Relaxed surfaces of KTe8Sc20As16 (P-3m1)

Miller indices refer to the conventional cell with roughly a = 7.8 Å, c = 21.6 Å. A slab's termination, or an adsorbate's site, needn't be the most stable one. Unless it was free, the lattice is the bulk crystal's, which may come from another functional.

A (0001) slab (32 As, 2 K, 40 Sc and 16 Te atoms), relaxed in r2SCAN:
90
Lattice="7.8061 0 0 0 13.5205 0 0 0 37.2194" pbc="T T F"
K 0 0.008 8.091
Te 0 2.324 10.51
Te 3.903 2.273 10.482
Te 1.954 5.66 10.489
Te 5.852 5.66 10.489
Te 0 8.994 10.495
Te 3.903 8.981 10.499
Te 1.989 12.347 10.52
Te 5.818 12.347 10.52
Sc 1.958 1.131 12.276
Sc 5.848 1.131 12.276
Sc 0 4.544 12.3
Sc 3.903 4.518 12.285
Sc 1.951 7.885 12.307
Sc 5.855 7.885 12.307
Sc 0 11.249 12.298
Sc 3.903 11.229 12.318
As 0 0 13.87
As 1.952 3.383 13.88
As 5.855 3.383 13.88
As 0 6.767 13.904
As 3.903 6.758 13.898
As 1.947 10.134 13.901
As 5.859 10.134 13.901
As 3.903 13.517 13.876
Sc 0 2.255 15.446
Sc 3.903 2.254 15.447
Sc 1.953 5.631 15.461
Sc 5.853 5.631 15.461
Sc 0 9.012 15.47
Sc 3.903 9.009 15.467
Sc 1.951 12.397 15.452
Sc 5.855 12.397 15.452
As 1.951 1.129 17.03
As 5.855 1.129 17.03
As 0 4.504 17.039
As 3.903 4.503 17.039
As 1.952 7.883 17.046
As 5.854 7.883 17.046
As 0 11.271 17.037
As 3.903 11.269 17.036
Sc 0 0.004 18.604
Sc 3.903 0.004 18.604
Sc 1.952 3.38 18.61
Sc 5.855 3.38 18.61
Sc 0 6.757 18.616
Sc 3.903 6.756 18.616
Sc 1.952 10.14 18.61
Sc 5.855 10.14 18.61
As 0 2.257 20.181
As 3.903 2.256 20.181
As 1.952 5.631 20.189
As 5.854 5.631 20.189
As 0 9.012 20.183
As 3.903 9.01 20.182
As 1.951 12.398 20.174
As 5.855 12.398 20.174
Sc 3.903 11.269 21.75
Sc 1.95 1.13 21.759
Sc 5.856 1.13 21.759
Sc 0 4.506 21.772
Sc 3.903 4.506 21.774
Sc 1.952 7.884 21.767
Sc 5.854 7.884 21.767
Sc 0 11.272 21.753
As 0 0.002 23.321
As 1.951 3.377 23.34
As 5.855 3.377 23.34
As 0 6.764 23.343
As 3.903 6.76 23.349
As 1.956 10.147 23.319
As 5.85 10.147 23.319
As 3.903 13.514 23.316
Sc 0 2.243 24.934
Sc 3.903 2.216 24.919
Sc 1.945 5.629 24.943
Sc 5.861 5.629 24.943
Sc 3.903 9.031 24.922
Sc 0 9.052 24.902
Sc 1.952 12.396 24.912
Sc 5.854 12.396 24.912
Te 1.949 1.1 26.73
Te 5.857 1.1 26.73
Te 3.903 4.436 26.709
Te 0 4.488 26.738
Te 1.915 7.933 26.7
Te 5.892 7.933 26.7
Te 0 11.3 26.721
Te 3.903 11.287 26.725
K 3.903 6.753 29.129

A (01-12) slab (32 As, 2 K, 40 Sc and 16 Te atoms), relaxed in r2SCAN with the first 45 atoms held:
90
Lattice="7.8061 0 0 0 25.533 0 0 0 25.154" pbc="T T F"
Te 1.933 6.498 10.674
Te 5.873 6.498 10.674
Sc 0 8.611 10.671
Sc 3.903 8.602 10.682
As 1.953 10.555 10.787
As 5.853 10.555 10.787
Sc 0 12.477 10.915
Sc 3.903 12.479 10.913
As 1.951 14.417 11.032
As 5.855 14.417 11.032
K 3.903 3.58 11.155
Sc 0 16.346 11.155
Sc 3.903 16.346 11.155
As 1.951 18.276 11.279
As 5.855 18.276 11.279
Sc 0 20.215 11.395
Sc 3.903 20.213 11.398
As 1.953 22.138 11.524
As 5.853 22.138 11.524
Te 1.933 0.661 11.636
Te 5.873 0.661 11.636
Sc 0 24.082 11.639
Sc 3.903 24.09 11.629
Te 0 8.271 13.515
Te 3.903 8.267 13.542
Sc 1.956 10.389 13.543
Sc 5.851 10.389 13.543
As 0 12.339 13.657
As 3.903 12.343 13.652
Sc 1.951 14.266 13.781
Sc 5.855 14.266 13.781
As 0 16.206 13.899
As 3.903 16.206 13.899
Sc 1.952 18.136 14.023
Sc 5.855 18.136 14.023
As 0 20.066 14.146
As 3.903 20.066 14.147
Sc 1.952 22.006 14.264
Sc 5.854 22.006 14.264
As 0 23.929 14.394
As 3.903 23.933 14.389
Sc 1.948 0.351 14.502
Sc 5.859 0.351 14.502
Te 0 2.472 14.503
Te 3.903 2.468 14.531
Te 3.903 5.342 6.701
Sc 2.013 7.064 7.828
Sc 5.793 7.064 7.828
As 0 8.938 7.821
As 3.903 8.988 7.936
As 0 12.725 8.111
As 3.903 12.717 8.107
Te 0 5.049 8.194
Sc 1.935 10.808 8.164
Sc 5.871 10.808 8.164
As 0 16.491 8.349
As 3.903 16.492 8.346
Sc 1.954 14.585 8.403
Sc 5.852 14.585 8.403
Sc 1.951 18.365 8.643
Sc 5.855 18.365 8.643
As 0 20.244 8.588
As 3.903 20.244 8.591
Te 0 24.176 8.655
Te 3.903 24.179 8.651
Sc 1.951 22.121 8.858
Sc 5.855 22.121 8.858
K 0 5.857 16.173
Sc 0 12.348 16.321
Sc 3.903 12.346 16.313
Te 1.954 10.273 16.51
Te 5.852 10.273 16.51
Sc 0 16.114 16.533
Sc 3.903 16.114 16.535
As 1.951 14.222 16.586
As 5.855 14.222 16.586
As 1.952 17.99 16.83
As 5.854 17.99 16.83
Sc 0 19.905 16.777
Sc 3.903 19.905 16.777
Sc 0 23.696 17.019
Sc 3.903 23.698 17.013
As 1.951 21.77 17.07
As 5.855 21.77 17.07
As 1.954 0.005 17.286
As 5.852 0.005 17.286
Sc 0 1.927 17.342
Sc 3.903 1.952 17.355
Te 1.944 3.764 18.346
Te 5.863 3.764 18.346

A (01-13) slab (48 As, 3 K, 60 Sc and 24 Te atoms), relaxed in r2SCAN with the first 61 atoms held:
135
Lattice="7.8061 0 0 -3.903 29.6722 0 0 0 30.7641" pbc="T T F"
Sc 0 4.063 12.196
Sc 3.903 4.064 12.193
As 1.953 2.152 12.441
As 5.853 2.152 12.441
Sc 0 0.222 12.704
Sc 3.903 0.216 12.716
Te 0 19.991 12.715
Te 3.903 19.993 12.743
Sc -1.948 17.91 13.124
Sc 1.948 17.91 13.124
Te -1.97 27.822 13.115
Te 1.97 27.822 13.115
As 0 15.971 13.395
As 3.903 15.974 13.389
Sc 1.952 14.059 13.64
Sc 5.854 14.059 13.64
As 0 12.133 13.899
As 3.903 12.133 13.899
Sc 1.952 10.216 14.151
Sc 5.855 10.216 14.151
K 0 25.052 14.151
As 0 8.298 14.402
As 3.903 8.298 14.403
Sc 1.951 6.372 14.662
Sc 5.855 6.372 14.662
As 0 4.457 14.912
As 3.903 4.46 14.906
Sc 1.956 2.521 15.178
Sc 5.851 2.521 15.178
Te -1.97 22.281 15.187
Te 1.97 22.281 15.187
Te 0 0.438 15.559
Te 3.903 0.44 15.587
Sc 0 20.215 15.586
Sc 3.903 20.209 15.598
As -1.95 18.279 15.86
As 1.95 18.279 15.86
Sc 0 16.367 16.108
Sc 3.903 16.368 16.106
As 1.952 14.443 16.366
As 5.854 14.443 16.366
Sc 0 12.526 16.618
Sc 3.903 12.526 16.618
As 1.952 10.609 16.87
As 5.854 10.609 16.87
Sc 0 8.685 17.128
Sc 3.903 8.683 17.13
As 1.95 6.772 17.376
As 5.856 6.772 17.376
Sc 3.903 4.842 17.638
Te 3.903 24.612 17.649
Sc 0 4.836 17.65
Te 0 24.613 17.677
Te 1.97 2.77 18.049
Te 5.836 2.77 18.049
Sc -1.956 22.53 18.058
Sc 1.956 22.53 18.058
As 0 20.595 18.324
As 3.903 20.591 18.33
Sc -1.951 18.68 18.574
Sc 1.951 18.68 18.574
Te 0 15.061 7.677
Te 3.903 15.065 7.679
Sc 1.952 13.086 8.323
Sc 5.854 13.086 8.323
As 0 11.203 8.432
As 3.903 11.203 8.43
As 0 7.483 8.922
As 3.903 7.483 8.923
Sc 1.952 9.373 8.865
Sc 5.854 9.373 8.865
As 0 3.738 9.406
As 3.903 3.739 9.404
Sc 1.951 5.624 9.354
Sc 5.855 5.624 9.354
K 3.903 20.434 9.408
Te 3.903 25.777 9.561
Sc 1.954 1.855 9.823
Sc 5.852 1.855 9.823
Te 0 25.699 9.843
As 0 29.656 9.911
As 3.903 29.665 9.92
Te -1.936 17.629 10.22
Te 1.936 17.629 10.22
Sc -1.952 27.744 10.242
Sc 1.952 27.744 10.242
Sc 0 15.561 10.578
Sc 3.903 15.568 10.58
As 1.953 13.633 10.936
As 5.853 13.633 10.936
Sc 0 11.714 11.19
Sc 3.903 11.714 11.19
As 1.952 9.806 11.474
As 5.855 9.806 11.474
Sc 0 7.887 11.702
Sc 3.903 7.887 11.703
As 1.951 5.991 11.974
As 5.855 5.991 11.974
K 3.903 28.432 18.742
As 0 16.749 18.793
As 3.903 16.749 18.792
Sc -1.952 14.849 19.068
Sc 1.952 14.849 19.068
As 0 12.932 19.294
As 3.903 12.932 19.294
Sc 1.951 11.019 19.578
Sc 5.855 11.019 19.578
As 0 9.103 19.828
As 3.903 9.103 19.829
Sc 1.952 7.159 20.178
Sc 5.854 7.159 20.178
Te 0 5.08 20.526
Te 3.903 5.083 20.522
Sc 3.903 24.63 20.539
Sc 0 24.651 20.551
Sc 0 20.871 20.945
As -1.949 22.729 20.852
As 1.949 22.729 20.852
Sc 3.903 20.87 20.95
Te -1.957 26.62 21.162
Te 1.957 26.62 21.162
Sc 0 17.106 21.416
Sc 3.903 17.106 21.414
As -1.952 18.991 21.363
As 1.952 18.991 21.363
As -1.951 15.25 21.846
As 1.951 15.25 21.846
Sc 0 13.357 21.905
Sc 3.903 13.356 21.905
As 1.952 11.527 22.337
As 5.855 11.527 22.337
Sc 0 9.639 22.442
Sc 3.903 9.639 22.443
Te 1.951 7.658 23.075
Te 5.855 7.658 23.075

A (01-13) slab (80 As, 5 K, 100 Sc and 40 Te atoms), relaxed in r2SCAN with the first 61 atoms held:
225
Lattice="7.8061 0 0 -3.903 29.6722 0 0 0 40.6335" pbc="T T F"
Sc 0 8.685 17.128
Sc 3.903 8.683 17.13
As 1.95 6.772 17.376
As 5.856 6.772 17.376
Sc 3.903 4.842 17.638
Te 3.903 24.612 17.649
Sc 0 4.836 17.65
Te 0 24.613 17.677
Te 1.97 2.77 18.049
Te 5.836 2.77 18.049
Sc -1.956 22.53 18.058
Sc 1.956 22.53 18.058
As 0 20.595 18.324
As 3.903 20.591 18.33
Sc -1.951 18.68 18.574
Sc 1.951 18.68 18.574
As 0 16.754 18.834
As 3.903 16.754 18.834
K 0 0 19.085
Sc -1.952 14.836 19.085
Sc 1.952 14.836 19.085
As 0 12.919 19.337
As 3.903 12.919 19.337
Sc 1.952 10.993 19.597
Sc 5.854 10.993 19.597
As 0 9.081 19.841
As 3.903 9.077 19.847
Sc 1.948 7.142 20.113
Sc 5.859 7.142 20.113
Te -1.933 26.902 20.121
Te 1.933 26.902 20.121
Te 0 5.06 20.521
Te 3.903 5.059 20.494
Sc 0 24.83 20.533
Sc 3.903 24.836 20.521
As -1.953 22.9 20.795
As 1.953 22.9 20.795
Sc 0 20.989 21.041
Sc 3.903 20.988 21.043
As -1.951 19.063 21.301
As 1.951 19.063 21.301
Sc 0 17.146 21.553
Sc 3.903 17.146 21.553
As -1.951 15.229 21.805
As 1.951 15.229 21.805
Sc 0 13.304 22.065
Sc 3.903 13.305 22.062
As 1.953 11.393 22.311
As 5.853 11.393 22.311
Sc 0 9.463 22.573
Sc 3.903 9.457 22.585
Te 0 29.233 22.584
Te 3.903 29.234 22.612
Te 1.933 7.391 22.984
Te 5.873 7.391 22.984
Sc -1.948 27.151 22.993
Sc 1.948 27.151 22.993
As 0 25.212 23.264
As 3.903 25.215 23.259
Sc -1.952 23.3 23.509
Sc 1.952 23.3 23.509
Te 0 15.025 7.638
Te 3.903 15.029 7.642
Sc 1.952 13.066 8.317
Sc 5.854 13.066 8.317
As 0 11.189 8.447
As 3.903 11.19 8.445
Sc 1.952 9.376 8.897
Sc 5.855 9.376 8.897
As 0 7.497 8.952
As 3.903 7.497 8.954
Te 3.903 25.87 9.177
As 0 3.789 9.421
As 3.903 3.789 9.418
Sc 1.951 5.655 9.383
Sc 5.855 5.655 9.383
K 3.903 20.368 9.377
Te 0 25.792 9.368
As 0 0.077 9.774
As 3.903 0.069 9.767
Sc 1.953 1.92 9.81
Sc 5.853 1.92 9.81
Sc -1.954 27.817 9.924
Sc 1.954 27.817 9.924
Te -1.935 17.608 10.166
Te 1.935 17.608 10.166
Sc 0 15.546 10.53
Sc 3.903 15.556 10.536
As 1.953 13.623 10.927
As 5.853 13.623 10.927
Sc 0 11.71 11.202
Sc 3.903 11.71 11.201
As 1.951 9.807 11.51
As 5.855 9.807 11.51
Sc 0 7.888 11.733
Sc 3.903 7.889 11.734
As 1.951 5.994 12.008
As 5.855 5.994 12.008
Sc 0 4.055 12.215
Sc 3.903 4.056 12.212
As 1.951 2.152 12.458
As 5.855 2.152 12.458
Sc 0 0.169 12.581
Sc 3.903 0.171 12.589
Te 0 20.009 12.699
Te 3.903 20.012 12.747
Te -1.963 27.723 12.763
Te 1.963 27.723 12.763
K 0 24.719 12.992
Sc -1.945 17.911 13.054
Sc 1.945 17.911 13.054
As 0 15.972 13.331
As 3.903 15.977 13.331
Sc 1.952 14.072 13.627
Sc 5.854 14.072 13.627
As 0 12.14 13.909
As 3.903 12.139 13.908
Sc 1.952 10.218 14.194
Sc 5.854 10.218 14.194
As 0 8.296 14.43
As 3.903 8.296 14.431
Sc 1.951 6.355 14.695
Sc 5.855 6.355 14.695
As 0 4.436 14.93
As 3.903 4.439 14.923
Sc 1.955 2.471 15.176
Sc 5.851 2.471 15.176
Te -1.955 22.326 15.189
Te 1.955 22.326 15.189
Te 0 0.369 15.467
Te 3.903 0.379 15.481
Sc 0 20.227 15.571
Sc 3.903 20.233 15.591
As -1.951 18.293 15.831
As 1.951 18.293 15.831
Sc 0 16.382 16.077
Sc 3.903 16.383 16.076
As 1.952 14.458 16.358
As 5.855 14.458 16.358
Sc 0 12.54 16.618
Sc 3.903 12.54 16.617
As 1.952 10.618 16.888
As 5.854 10.618 16.888
As 0 21.365 23.748
As 3.903 21.365 23.749
Sc -1.951 19.443 24.018
Sc 1.951 19.443 24.018
K 3.903 4.683 24.24
As 0 17.527 24.272
As 3.903 17.527 24.272
Sc -1.951 15.604 24.556
Sc 1.951 15.604 24.556
As 0 13.694 24.797
As 3.903 13.696 24.798
Sc 1.955 11.766 25.062
Sc 5.851 11.766 25.062
Te 1.935 1.907 25.19
Te 5.871 1.907 25.19
Te 0 9.672 25.465
Te 3.903 9.675 25.463
Sc 0 29.496 25.463
Sc 3.903 29.493 25.477
As -1.95 27.532 25.715
As 1.95 27.532 25.715
Sc 0 25.615 25.947
Sc 3.903 25.616 25.943
As -1.952 23.677 26.207
As 1.952 23.677 26.207
Sc 0 21.754 26.442
Sc 3.903 21.754 26.443
As -1.951 19.835 26.724
As 1.951 19.835 26.724
Sc 0 17.904 27.002
Sc 3.903 17.904 27.002
As -1.952 16.003 27.286
As 1.952 16.003 27.286
Sc 0 14.069 27.571
Sc 3.903 14.066 27.574
Te 0 4.257 27.929
Te 3.903 4.266 27.941
Te 1.951 11.966 27.935
Te 5.855 11.966 27.935
Sc 1.955 2.121 28.083
Sc 5.851 2.121 28.083
As 0 0.14 28.197
As 3.903 0.136 28.189
Sc -1.951 27.902 28.43
Sc 1.951 27.902 28.43
As 0 25.966 28.634
As 3.903 25.965 28.633
K 0 7.851 28.901
Sc -1.952 24.069 28.907
Sc 1.952 24.069 28.907
As 0 22.153 29.127
As 3.903 22.153 29.127
Sc -1.951 20.246 29.432
Sc 1.951 20.246 29.432
As 0 18.336 29.698
As 3.903 18.336 29.698
Sc -1.952 16.394 30.08
Sc 1.952 16.394 30.08
Te 0 14.326 30.435
Te 3.903 14.326 30.436
Sc 0 0.343 30.846
Sc 3.903 0.342 30.841
Sc 0 4.094 30.774
Sc 3.903 4.12 30.777
As 1.956 2.183 30.895
As 5.85 2.183 30.895
As -1.952 28.153 31.227
As 1.952 28.153 31.227
Sc 0 26.289 31.261
Sc 3.903 26.288 31.26
Te 1.938 6.065 31.475
Te 5.868 6.065 31.475
Sc 0 22.569 31.743
Sc 3.903 22.569 31.743
As -1.952 24.449 31.688
As 1.952 24.449 31.688
As -1.952 20.756 32.189
As 1.952 20.756 32.189
Sc 0 18.874 32.312
Sc 3.903 18.874 32.312
Te -1.951 16.907 32.972
Te 1.951 16.907 32.972

A (01-13) slab (48 As, 3 K, 60 Sc and 24 Te atoms), relaxed in r2SCAN with the first 70 atoms held:
135
Lattice="7.8061 0 0 -3.903 29.6722 0 0 0 31.8001" pbc="T T F"
Sc -1.952 23.3 12.204
Sc 1.952 23.3 12.204
As 0 21.374 12.463
As 3.903 21.374 12.463
K 3.903 4.621 12.715
Sc -1.952 19.457 12.715
Sc 1.952 19.457 12.715
As 0 17.539 12.966
As 3.903 17.539 12.967
Sc -1.951 15.613 13.226
Sc 1.951 15.613 13.226
As 0 13.698 13.476
As 3.903 13.701 13.47
Sc 1.956 11.763 13.742
Sc 5.851 11.763 13.742
Te 1.933 1.85 13.751
Te 5.873 1.85 13.751
Te 0 9.68 14.123
Sc 0 29.456 14.15
Te 3.903 9.681 14.151
Sc 3.903 29.45 14.162
As -1.95 27.52 14.424
As 1.95 27.52 14.424
Sc 0 25.608 14.672
Sc 3.903 25.609 14.67
As -1.952 23.684 14.93
As 1.952 23.684 14.93
Sc 0 21.767 15.182
Sc 3.903 21.767 15.182
As -1.952 19.85 15.434
As 1.952 19.85 15.434
Sc 0 17.926 15.692
Sc 3.903 17.925 15.694
As -1.95 16.014 15.94
As 1.95 16.014 15.94
Te 0 4.181 16.213
Te 3.903 4.182 16.241
Sc 0 14.078 16.214
Sc 3.903 14.084 16.202
Sc 1.948 2.099 16.622
Sc 5.859 2.099 16.622
Te 1.97 12.012 16.613
Te 5.836 12.012 16.613
As 0 0.16 16.894
As 3.903 0.164 16.888
Sc -1.951 27.921 17.138
Sc 1.951 27.921 17.138
As 0 25.995 17.398
As 3.903 25.995 17.398
K 0 9.241 17.649
Sc -1.952 24.077 17.649
Sc 1.952 24.077 17.649
As 0 22.16 17.901
As 3.903 22.16 17.901
Sc -1.952 20.234 18.16
Sc 1.952 20.234 18.16
As 0 18.322 18.405
As 3.903 18.319 18.411
Te 1.97 6.471 18.685
Te 5.836 6.471 18.685
Sc -1.948 16.383 18.677
Sc 1.948 16.383 18.677
Sc 0 4.405 19.085
Sc 3.903 4.399 19.097
Te 0 14.301 19.085
Te 3.903 14.3 19.058
As 1.95 2.469 19.359
As 5.856 2.469 19.359
Sc 0 0.557 19.607
Sc 3.903 0.558 19.605
K 3.903 29.251 7.978
Te -1.929 26.583 8.65
Te 1.929 26.583 8.65
Sc 0 24.614 9.346
Sc 3.903 24.63 9.343
As -1.954 22.758 9.437
As 1.954 22.758 9.437
As -1.951 19.029 9.93
As 1.951 19.029 9.93
Sc 0 20.918 9.867
Sc 3.903 20.918 9.868
As -1.952 15.27 10.43
As 1.952 15.27 10.43
Sc 0 17.161 10.36
Sc 3.903 17.161 10.36
Te 1.967 7.549 10.773
Te 5.839 7.549 10.773
Sc 0 13.384 10.859
Sc 3.903 13.384 10.853
As 1.949 11.509 10.95
As 5.858 11.509 10.95
Sc 0 9.575 11.271
Sc 3.903 9.596 11.297
Te 0 29.191 11.251
Te 3.903 29.189 11.291
Sc -1.941 27.135 11.611
Sc 1.941 27.135 11.611
As 0 25.198 11.947
As 3.903 25.205 11.948
As -1.951 28.3 19.824
As 1.951 28.3 19.824
Sc 0 26.395 20.101
Sc 3.903 26.394 20.098
As -1.951 24.478 20.324
As 1.951 24.478 20.324
Sc 0 22.562 20.61
Sc 3.903 22.562 20.61
Te 3.903 8.382 20.864
As -1.952 20.647 20.858
As 1.952 20.647 20.858
Sc 0 18.7 21.207
Sc 3.903 18.699 21.208
Sc 1.903 6.458 21.596
Sc 5.903 6.458 21.596
Te -1.951 16.62 21.553
Te 1.951 16.62 21.553
As 0 4.55 21.841
Sc 1.969 2.721 21.983
Sc 5.837 2.721 21.983
As 3.903 4.62 21.965
As 3.903 0.849 22.394
As 0 0.86 22.401
Sc -1.955 28.641 22.446
Sc 1.955 28.641 22.446
Te 0 8.264 22.543
Sc -1.951 24.896 22.936
Sc 1.951 24.896 22.936
As 0 26.788 22.877
As 3.903 26.787 22.878
As 0 23.066 23.368
As 3.903 23.066 23.366
Sc -1.951 21.178 23.473
Sc 1.951 21.178 23.473
Te 0 19.197 24.103
Te 3.903 19.198 24.104

A (01-13) slab (80 As, 5 K, 100 Sc and 40 Te atoms), relaxed in r2SCAN with the first 70 atoms held:
225
Lattice="7.8061 0 0 -3.903 29.6722 0 0 0 41.6695" pbc="T T F"
Sc -1.951 27.921 17.138
Sc 1.951 27.921 17.138
As 0 25.995 17.398
As 3.903 25.995 17.398
K 0 9.241 17.649
Sc -1.952 24.077 17.649
Sc 1.952 24.077 17.649
As 0 22.16 17.901
As 3.903 22.16 17.901
Sc -1.952 20.234 18.16
Sc 1.952 20.234 18.16
As 0 18.322 18.405
As 3.903 18.319 18.411
Te 1.97 6.471 18.685
Te 5.836 6.471 18.685
Sc -1.948 16.383 18.677
Sc 1.948 16.383 18.677
Sc 0 4.405 19.085
Sc 3.903 4.399 19.097
Te 0 14.301 19.085
Te 3.903 14.3 19.058
As 1.95 2.469 19.359
As 5.856 2.469 19.359
Sc 0 0.557 19.607
Sc 3.903 0.558 19.605
As -1.951 28.305 19.865
As 1.951 28.305 19.865
Sc 0 26.388 20.117
Sc 3.903 26.388 20.117
As -1.951 24.471 20.369
As 1.951 24.471 20.369
Sc 0 22.545 20.629
Sc 3.903 22.546 20.626
As -1.953 20.634 20.875
As 1.953 20.634 20.875
Te 3.903 8.802 21.148
Sc 0 18.704 21.137
Sc 3.903 18.698 21.149
Te 0 8.803 21.176
Te -1.933 16.632 21.548
Te 1.933 16.632 21.548
Sc 1.956 6.72 21.557
Sc 5.851 6.72 21.557
As 0 4.784 21.823
As 3.903 4.781 21.828
Sc 1.951 2.869 22.073
Sc 5.855 2.869 22.073
As 0 0.943 22.333
As 3.903 0.943 22.332
K 3.903 13.862 22.584
Sc -1.952 28.698 22.584
Sc 1.952 28.698 22.584
As 0 26.78 22.835
As 3.903 26.78 22.836
Sc -1.951 24.854 23.095
Sc 1.951 24.854 23.095
As 0 22.939 23.346
As 3.903 22.943 23.34
Te 1.933 11.091 23.62
Te 5.873 11.091 23.62
Sc -1.956 21.004 23.611
Sc 1.956 21.004 23.611
Sc 0 9.019 24.031
Sc 3.903 9.025 24.019
Te 0 18.921 23.992
Te 3.903 18.922 24.02
As 1.953 7.089 24.294
As 5.853 7.089 24.294
Sc 0 5.178 24.539
Sc 3.903 5.177 24.542
K 3.903 29.252 7.969
Te -1.932 26.559 8.642
Te 1.932 26.559 8.642
Sc 0 24.601 9.363
Sc 3.903 24.615 9.361
As -1.953 22.745 9.47
As 1.953 22.745 9.47
Sc 0 20.927 9.927
Sc 3.903 20.927 9.926
As -1.951 19.05 9.979
As 1.951 19.05 9.979
Te 1.966 7.743 10.245
Te 5.84 7.743 10.245
As -1.952 15.344 10.447
As 1.952 15.344 10.447
Sc 0 17.209 10.413
Sc 3.903 17.21 10.414
As 1.946 11.636 10.794
As 5.86 11.636 10.794
Sc 0 13.48 10.841
Sc 3.903 13.48 10.837
Sc 0 9.696 10.94
Sc 3.903 9.727 10.928
Te 0 29.174 11.213
Te 3.903 29.19 11.282
Sc -1.941 27.118 11.591
Sc 1.941 27.118 11.591
As 0 25.179 11.959
As 3.903 25.186 11.957
Sc -1.953 23.264 12.233
Sc 1.953 23.264 12.233
As 0 21.36 12.536
As 3.903 21.36 12.535
Sc -1.951 19.44 12.761
Sc 1.951 19.44 12.761
K 3.903 6.052 12.902
As 0 17.546 13.037
As 3.903 17.547 13.038
Sc -1.952 15.608 13.244
Sc 1.952 15.608 13.244
As 0 13.705 13.489
As 3.903 13.701 13.482
Sc 1.946 11.718 13.605
Sc 5.861 11.718 13.605
Te 1.953 1.887 13.749
Te 5.853 1.887 13.749
Te 0 9.578 13.776
Te 3.903 9.592 13.774
Sc 0 29.464 14.096
Sc 3.903 29.473 14.135
As -1.952 27.523 14.38
As 1.952 27.523 14.38
Sc 0 25.623 14.67
Sc 3.903 25.624 14.667
As -1.951 23.69 14.935
As 1.951 23.69 14.935
Sc 0 21.766 15.218
Sc 3.903 21.766 15.217
As -1.952 19.845 15.458
As 1.952 19.845 15.458
Sc 0 17.908 15.725
Sc 3.903 17.906 15.728
As -1.95 15.992 15.956
As 1.95 15.992 15.956
Te 0 4.189 16.215
Te 3.903 4.192 16.215
Sc 0 14.028 16.214
Sc 3.903 14.031 16.199
Te 1.968 11.948 16.494
Te 5.838 11.948 16.494
Sc 1.948 2.095 16.612
Sc 5.858 2.095 16.612
As 0 0.16 16.884
As 3.903 0.161 16.875
As 1.951 3.244 24.78
As 5.855 3.244 24.78
Sc 0 1.319 25.049
Sc 3.903 1.319 25.048
As -1.951 29.076 25.303
As 1.951 29.076 25.303
Sc 0 27.151 25.587
Sc 3.903 27.152 25.587
As -1.951 25.241 25.829
As 1.951 25.241 25.829
Sc 0 23.31 26.096
Sc 3.903 23.314 26.101
Te 3.903 13.452 26.184
Te 0 13.611 26.292
Sc 1.95 11.372 26.473
Sc 5.856 11.372 26.473
Te -1.959 21.213 26.491
Te 1.959 21.213 26.491
As 3.903 9.424 26.75
As 0 9.421 26.75
Sc 1.952 7.49 26.971
Sc 5.854 7.49 26.971
As 0 5.558 27.241
As 3.903 5.557 27.24
Sc 1.951 3.629 27.473
Sc 5.855 3.629 27.473
As 0 1.714 27.755
As 3.903 1.714 27.756
Sc -1.951 29.451 28.032
Sc 1.951 29.451 28.032
As 0 27.552 28.317
As 3.903 27.555 28.317
Sc -1.953 25.616 28.602
Sc 1.953 25.616 28.602
Te -1.951 15.776 28.692
Te 1.951 15.776 28.692
K 0 19.144 28.936
Sc 3.903 13.608 29.04
Te 0 23.515 28.969
Te 3.903 23.523 28.966
Sc 0 13.547 29.13
As 1.959 11.669 29.212
As 5.847 11.669 29.212
Sc 3.903 9.748 29.457
Sc 0 9.75 29.46
As 1.951 7.838 29.667
As 5.855 7.838 29.667
Sc 0 5.934 29.941
Sc 3.903 5.935 29.942
As 1.952 4.028 30.16
As 5.854 4.028 30.16
Sc 0 2.117 30.465
Sc 3.903 2.117 30.465
As 1.952 0.212 30.73
As 5.854 0.212 30.73
Te 3.903 17.52 30.699
Sc 0 27.94 31.11
Sc 3.903 27.941 31.11
Te -1.952 25.876 31.468
Te 1.952 25.876 31.468
Sc -1.876 15.638 31.573
Sc 1.876 15.638 31.573
As 0 13.739 31.844
Sc 1.975 11.895 31.856
Sc 5.831 11.895 31.856
As 3.903 13.82 31.897
Sc 1.947 8.167 32.292
Sc 5.86 8.167 32.292
As 3.903 10.04 32.254
As 0 10.053 32.26
Te 0 17.604 32.305
As 0 6.325 32.722
As 3.903 6.328 32.722
Sc 1.952 4.444 32.776
Sc 5.854 4.444 32.776
As 0 2.628 33.22
As 3.903 2.627 33.222
Sc 1.952 0.748 33.344
Sc 5.855 0.748 33.344
Te 0 28.452 34.002
Te 3.903 28.452 34.003
